Relaxed point defects in Ru2GeGa5 (Pnnm)

Each is one defect in a periodic cell, named by the atoms that it adds and removes. Nearby atoms may have rearranged, and its site needn't be the most stable one. Unless it was free, the lattice is the bulk crystal's, which may come from another functional.

One interstitial H atom (Ga20Ge4HRu8), relaxed in PBEsol with the lattice free:
33
Lattice="-6.3116 -6.4536 0 -6.38 6.5192 0 6.3458 -0.0328 -6.72" pbc="T T T"
Ru 2.168 -4.285 -6.719
Ru -2.163 4.25 -6.719
Ga -2.201 -4.247 -5.166
Ga -4.105 -2.241 -5.166
Ga 2.309 -2.326 -4.987
Ga -0.935 -1.004 -5.018
Ga -5.392 1.02 -4.967
Ga 0.939 0.97 -5.018
Ga -2.304 2.292 -4.987
Ga -0.983 5.465 -4.967
H -3.188 3.242 -3.536
Ga -0.046 -3.222 -3.387
Ru -5.304 -1.016 -3.393
Ru 1.002 -1.008 -3.376
Ge -3.128 -0.075 -3.392
Ge 3.133 0.04 -3.392
Ru -7.383 1.047 -3.393
Ru -0.997 0.973 -3.376
Ga 0.051 3.188 -3.387
Ga -7.3 -0.991 -1.828
Ga -5.387 1.022 -1.828
Ga -5.367 -5.48 -1.744
Ga -0.939 -1.008 -1.744
Ga -2.262 2.253 -1.712
Ga -4.113 4.232 -1.712
Ga -4.108 -2.237 -1.611
Ga -8.579 2.268 -1.611
Ru -8.468 -2.197 -0.063
Ru -4.219 2.228 -0.063
Ge -6.314 -3.213 -0.013
Ga -9.504 0.044 -0.015
Ga -3.183 -0.013 -0.015
Ge -6.373 3.244 -0.013
